Relaxed structures: P-3m1 MgO2H2(0001) on F-43m SiC(111)B

4 cells of MgO2H2(0001) on 4 of SiC(111)B, with [2-1-10] along [10-1]; the film is strained by −1.4% and −1.4% in the plane and +0.8% along its normal. The learned potential PET-MAD placed the film on the substrate, for up to three pairs of terminations. DFT then relaxed up to 6 Å on each side of the interface, with the rest of the substrate held and the rest of the film rigid, and the same atoms of each slab alone.

The strained slab of P-3m1 MgO2H2(0001) alone (32 H, 16 Mg and 32 O atoms), relaxed in r2SCAN+rVV10:
80
Lattice="6.1523 0 0 -3.0762 5.3281 0 0 0 32" pbc="T T F"
H 1.491 0.751 7.046
H 4.567 0.751 7.046
H -0.047 3.415 7.046
H 3.029 3.415 7.046
O 1.49 0.753 8.001
O 4.566 0.753 8.001
O -0.048 3.417 8.001
O 3.028 3.417 8.001
Mg -0.048 1.641 9.042
Mg 3.028 1.641 9.042
Mg -1.587 4.305 9.042
Mg 1.49 4.305 9.042
O 1.49 2.529 10.094
O 4.566 2.529 10.094
O -0.048 5.193 10.094
O 3.028 5.193 10.094
H 1.49 2.529 11.054
H 4.566 2.529 11.054
H -0.048 5.193 11.054
H 3.028 5.193 11.054
H 1.491 0.752 11.683
H 4.567 0.752 11.683
H -0.047 3.416 11.683
H 3.029 3.416 11.683
O 1.491 0.752 12.643
O 4.567 0.752 12.643
O -0.047 3.416 12.643
O 3.029 3.416 12.643
Mg -0.047 1.64 13.693
Mg 3.029 1.64 13.693
Mg -1.585 4.304 13.693
Mg 1.491 4.304 13.693
O 1.491 2.528 14.742
O 4.567 2.528 14.742
O -0.047 5.192 14.742
O 3.029 5.192 14.742
H 1.492 2.528 15.706
H 4.568 2.528 15.706
H -0.046 5.192 15.706
H 3.03 5.192 15.706
H 1.492 0.752 16.291
H 4.568 0.752 16.291
H -0.046 3.416 16.291
H 3.03 3.416 16.291
O 1.491 0.752 17.255
O 4.567 0.752 17.255
O -0.047 3.416 17.255
O 3.029 3.416 17.255
Mg -0.047 1.64 18.305
Mg 3.029 1.64 18.305
Mg -1.585 4.304 18.305
Mg 1.491 4.304 18.305
O 1.491 2.528 19.354
O 4.567 2.528 19.354
O -0.047 5.192 19.354
O 3.029 5.192 19.354
H 1.492 2.528 20.318
H 4.568 2.528 20.318
H -0.046 5.192 20.318
H 3.03 5.192 20.318
H 1.488 0.75 20.945
H 4.564 0.75 20.945
H -0.05 3.414 20.945
H 3.026 3.414 20.945
O 1.494 0.747 21.904
O 4.57 0.747 21.904
O -0.044 3.411 21.904
O 3.032 3.411 21.904
Mg -0.045 1.636 22.96
Mg 3.031 1.636 22.96
Mg -1.583 4.3 22.96
Mg 1.493 4.3 22.96
O 1.493 2.523 23.994
O 4.569 2.523 23.994
O -0.045 5.188 23.994
O 3.031 5.188 23.994
H 1.499 2.522 24.949
H 4.575 2.522 24.949
H -0.039 5.186 24.949
H 3.037 5.186 24.949

The interface (36 C, 32 H, 16 Mg, 32 O and 36 Si atoms), relaxed in r2SCAN+rVV10:
152
Lattice="6.1523 0 0 -3.0762 5.3281 0 0 0 56" pbc="T T F"
C 3.077 1.777 7.275
Si 0.002 3.551 7.917
Si 1.597 0.923 8.166
Si 4.556 0.923 8.167
Si 3.076 3.485 8.164
C 0 1.791 8.624
C -1.524 4.432 8.619
C 1.525 4.432 8.622
C 3.077 1.776 8.979
Si 0 1.783 10.598
Si -1.533 4.436 10.595
Si 1.532 4.436 10.597
Si 3.076 1.774 10.755
C 6.152 0 11.203
C -1.523 2.673 11.25
C 1.521 2.672 11.249
C -0.001 5.307 11.249
Si 0 0 13.137
Si 3.076 0 13.137
Si -1.538 2.664 13.137
Si 1.538 2.664 13.137
C 1.538 0.888 13.765
C 4.614 0.888 13.765
C 0 3.552 13.765
C 3.076 3.552 13.765
Si 1.538 0.888 15.649
Si 4.614 0.888 15.649
Si 0 3.552 15.649
Si 3.076 3.552 15.649
C 0 1.776 16.276
C 3.076 1.776 16.276
C -1.538 4.44 16.276
C 1.538 4.44 16.276
Si 0 1.776 18.16
Si 3.076 1.776 18.16
Si -1.538 4.44 18.16
Si 1.538 4.44 18.16
C 0 0 18.788
C 3.076 0 18.788
C -1.538 2.664 18.788
C 1.538 2.664 18.788
Si 0 0 20.672
Si 3.076 0 20.672
Si -1.538 2.664 20.672
Si 1.538 2.664 20.672
C 1.538 0.888 21.3
C 4.614 0.888 21.3
C 0 3.552 21.3
C 3.076 3.552 21.3
Si 1.538 0.888 23.184
Si 4.614 0.888 23.184
Si 0 3.552 23.184
Si 3.076 3.552 23.184
C -0.001 1.78 23.798
C 3.076 1.776 23.811
C -1.535 4.438 23.798
C 1.534 4.438 23.798
Si -0.003 1.762 25.692
Si 3.073 1.775 25.708
Si -1.553 4.445 25.692
Si 1.545 4.445 25.692
C -1.52 2.675 26.319
C 1.514 2.674 26.318
C -0.004 5.303 26.319
C 3.072 5.326 26.276
Si 3.068 0.253 28.206
Si 1.753 2.532 28.204
Si 4.384 2.533 28.204
Si 3.067 5.324 28.19
C 1.488 0.861 28.765
C 4.648 0.862 28.768
C 3.068 3.596 28.77
H 1.208 0.668 30.862
H 4.315 0.669 30.869
H -0.45 3.243 30.854
H 2.762 3.358 30.87
O 1.133 0.617 31.823
O 4.215 0.623 31.827
O -0.409 3.277 31.809
O 2.679 3.282 31.828
Mg 1.14 2.393 32.828
Mg -0.402 5.064 32.824
Mg 2.676 5.061 32.84
Mg 4.208 2.393 32.852
O -0.399 1.512 33.917
O 2.673 1.508 33.918
O -1.935 4.175 33.916
O 1.13 4.17 33.903
H -0.391 1.5 34.878
H 2.667 1.512 34.879
H -1.928 4.176 34.876
H 1.107 4.163 34.863
H 1.137 0.615 35.488
H 4.206 0.616 35.488
H -0.416 3.265 35.488
H 2.666 3.293 35.488
O 1.131 0.616 36.449
O 4.207 0.616 36.449
O -0.407 3.28 36.449
O 2.669 3.28 36.449
Mg 1.131 2.393 37.498
Mg 4.207 2.393 37.498
Mg -0.407 5.056 37.498
Mg 2.669 5.056 37.498
O -0.407 1.504 38.548
O 2.669 1.504 38.548
O -1.945 4.168 38.548
O 1.131 4.168 38.548
H -0.407 1.505 39.512
H 2.669 1.505 39.512
H -1.945 4.169 39.512
H 1.131 4.169 39.512
H 1.131 0.617 40.096
H 4.207 0.617 40.096
H -0.407 3.281 40.096
H 2.669 3.281 40.096
O 1.131 0.616 41.061
O 4.207 0.616 41.061
O -0.407 3.28 41.061
O 2.669 3.28 41.061
Mg 1.131 2.393 42.11
Mg 4.207 2.393 42.11
Mg -0.407 5.056 42.11
Mg 2.669 5.056 42.11
O -0.407 1.504 43.16
O 2.669 1.504 43.16
O -1.945 4.168 43.16
O 1.131 4.168 43.16
H -0.407 1.505 44.124
H 2.669 1.505 44.124
H -1.945 4.169 44.124
H 1.131 4.169 44.124
H 1.131 0.613 44.751
H 4.207 0.613 44.751
H -0.407 3.277 44.751
H 2.669 3.277 44.751
O 1.137 0.617 45.709
O 4.213 0.617 45.709
O -0.402 3.281 45.709
O 2.675 3.281 45.709
Mg 1.135 2.392 46.765
Mg 4.211 2.392 46.765
Mg -0.403 5.056 46.765
Mg 2.673 5.056 46.765
O -0.402 1.504 47.8
O 2.674 1.504 47.8
O -1.94 4.168 47.8
O 1.136 4.168 47.8
H -0.398 1.508 48.754
H 2.678 1.508 48.754
H -1.936 4.172 48.754
H 1.14 4.172 48.754
